Relaxed point defects in Ca3Ta2O8 (I41/a)

Each is one defect in a periodic cell, named by the atoms that it adds and removes. Nearby atoms may have rearranged, and its site needn't be the most stable one. Unless it was free, the lattice is the bulk crystal's, which may come from another functional.

One interstitial Mg atom (Ca12MgO32Ta8, charge +2), loosely relaxed in r2SCAN:
53
Lattice="5.8342 -5.8342 5.0184 5.8342 5.8342 5.0184 -5.8342 -5.8342 5.0184" pbc="T T T"
O 0.439 -0.777 2.651
Ca 0.013 -2.974 3.78
Ca 1.543 0.684 3.938
O 2.32 -3.385 4.906
Mg 4.318 2.949 4.881
O -2.248 -2.444 5.035
O 5.366 -4.772 5.243
O 3.368 -0.596 5.216
O -3.386 -5.137 5.257
O -0.637 -4.47 5.617
O 0.664 -1.553 5.811
Ca 1.541 -5.259 6.023
Ca 5.853 -2.836 6.123
Ta 2.478 -2.023 6.172
Ta 6.698 0.779 6.176
Ta -2.285 -3.872 6.294
Ta 4.906 -6.449 6.39
Ca -3.515 -7.304 6.537
Ca 3.203 1.322 6.78
O 4.272 3.457 6.838
O 7.432 2.277 7.039
O 7.947 -0.43 7.286
O 0.445 -6.569 7.423
O 3.61 -5.512 7.437
O 7.518 -3.331 7.406
O 4.144 -2.413 7.401
O 1.971 -3.507 7.548
O 5.293 0.735 7.468
O -2.271 -5.417 7.695
O -1.828 -2.611 7.832
O 2.126 -0.561 7.839
Ca 0.296 -2.327 8.02
O 1.501 -9.437 8.149
O -1.563 -8.106 8.126
Ca 9.282 1.368 8.408
Ca 2.285 -7.231 8.577
Ta -0.946 -6.43 8.691
Ta 7.941 -1.846 8.668
Ta 3.584 -3.847 8.807
Ta 0.903 0.594 8.884
Ca 4.338 -0.561 9.048
O 5.231 -4.522 9.501
O 6.397 -1.319 9.549
O -0.343 -4.424 9.735
O 9.178 -0.8 9.81
O 2.529 -5.075 9.884
O 8.197 -3.338 10.037
O 0.317 -1.316 9.961
O 0.421 -6.822 10.09
O 3.66 -2.457 10.094
Ca 4.397 -6.316 10.869
Ca 5.814 -2.871 11.295
O 5.362 -5.337 12.598

One interstitial Mg atom (Ca12MgO32Ta8), loosely relaxed in r2SCAN:
53
Lattice="5.8342 -5.8342 5.0184 5.8342 5.8342 5.0184 -5.8342 -5.8342 5.0184" pbc="T T T"
Mg 1.205 1.018 1.706
O 0.46 -0.596 2.512
O 3.12 0.455 2.705
Ca -0.036 -2.918 3.75
Ca 1.439 0.285 4.393
O 5.291 1.251 4.908
O 2.373 -3.399 5.046
O -2.017 -2.509 4.993
O -0.528 -4.63 5.242
O -3.311 -5.142 5.284
O 5.619 -4.661 5.325
O 3.425 -0.789 5.3
O 0.639 -1.439 5.712
Ca 5.348 -2.542 5.767
Ca 1.512 -5.299 6.009
Ta 4.768 -6.567 6.191
Ta 6.759 0.631 6.234
Ta -1.934 -4.002 6.319
Ta 2.32 -2.044 6.369
Ca 3.498 1.422 6.492
Ca -3.438 -7.396 6.557
O 7.371 2.28 7.011
O 4.269 3.504 7.004
O 3.66 -5.437 7.333
O 7.138 -3.021 7.276
O 8.04 -0.356 7.346
O 0.533 -6.647 7.418
O 4.083 -2.478 7.493
O 5.345 0.572 7.466
O -1.908 -2.504 7.631
O 1.827 -3.431 7.695
O 2.217 -0.457 7.767
O -1.628 -7.936 8.001
Ca 9.212 1.536 8.353
Ca 2.393 -7.298 8.601
Ta -0.926 -6.135 8.556
Ca -0.029 -2.897 8.687
Ta 7.97 -2.016 8.697
Ta 3.659 -3.926 8.828
Ta 0.985 0.636 8.767
Ca 4.37 -0.626 9.019
O 5.227 -4.636 9.568
O 6.485 -1.295 9.576
O 9.204 -0.729 9.814
O 2.545 -5.081 9.892
O 0.428 -1.154 9.923
O 0.573 -6.749 9.973
O 8.024 -3.449 9.955
O 3.727 -2.512 10.111
Ca 4.289 -6.46 11.116
Ca 5.844 -2.843 11.336
O 5.352 -5.134 12.606
O 7.468 -3.581 13.086

One interstitial Mg atom (Ca12MgO32Ta8, charge +1, atomic moments summing to 0.7 μB), loosely relaxed in r2SCAN:
53
Lattice="5.8342 -5.8342 5.0184 5.8342 5.8342 5.0184 -5.8342 -5.8342 5.0184" pbc="T T T"
O 0.444 -0.697 2.574
Ca 0.057 -2.967 3.802
Ca 1.531 0.607 4.04
O 5.467 1.291 4.8
Mg 4.5 2.946 4.821
O 2.198 -3.496 4.906
O -2.262 -2.442 5.076
O 5.372 -4.767 5.207
O 3.328 -0.457 5.227
O -3.407 -5.128 5.271
O 0.746 -1.395 5.527
O -0.658 -4.482 5.621
Ca 1.478 -5.278 6.089
Ta 2.575 -2.088 6.12
Ca 5.842 -2.886 6.198
Ta 6.715 0.729 6.221
Ta -2.289 -3.878 6.344
Ta 4.88 -6.436 6.351
Ca -3.531 -7.305 6.548
Ca 3.274 1.336 6.749
O 4.317 3.458 6.806
O 7.426 2.268 7.025
O 7.966 -0.459 7.31
O 3.587 -5.51 7.436
O 7.555 -3.341 7.427
O 0.395 -6.597 7.489
O 4.155 -2.418 7.455
O 5.325 0.715 7.534
O 1.921 -3.465 7.585
O -2.275 -5.451 7.698
Ca 0.302 -2.042 7.733
O 2.175 -0.493 7.837
O -1.772 -2.642 7.858
O 1.487 -9.41 8.109
O -1.63 -8.139 8.096
Ca 9.287 1.322 8.456
Ca 2.245 -7.23 8.62
Ta 7.967 -1.883 8.724
Ta -1.015 -6.489 8.784
Ta 3.525 -3.821 8.807
Ta 0.945 0.627 8.87
Ca 4.334 -0.551 9.081
O 5.205 -4.472 9.483
O 6.399 -1.36 9.578
O 9.158 -0.756 9.823
O 2.521 -5.102 9.892
O 0.257 -1.359 9.881
O 8.279 -3.334 10.024
O 0.42 -6.9 10.129
O 3.626 -2.445 10.109
Ca 4.436 -6.266 10.761
Ca 5.756 -2.841 11.326
O 5.376 -5.406 12.589
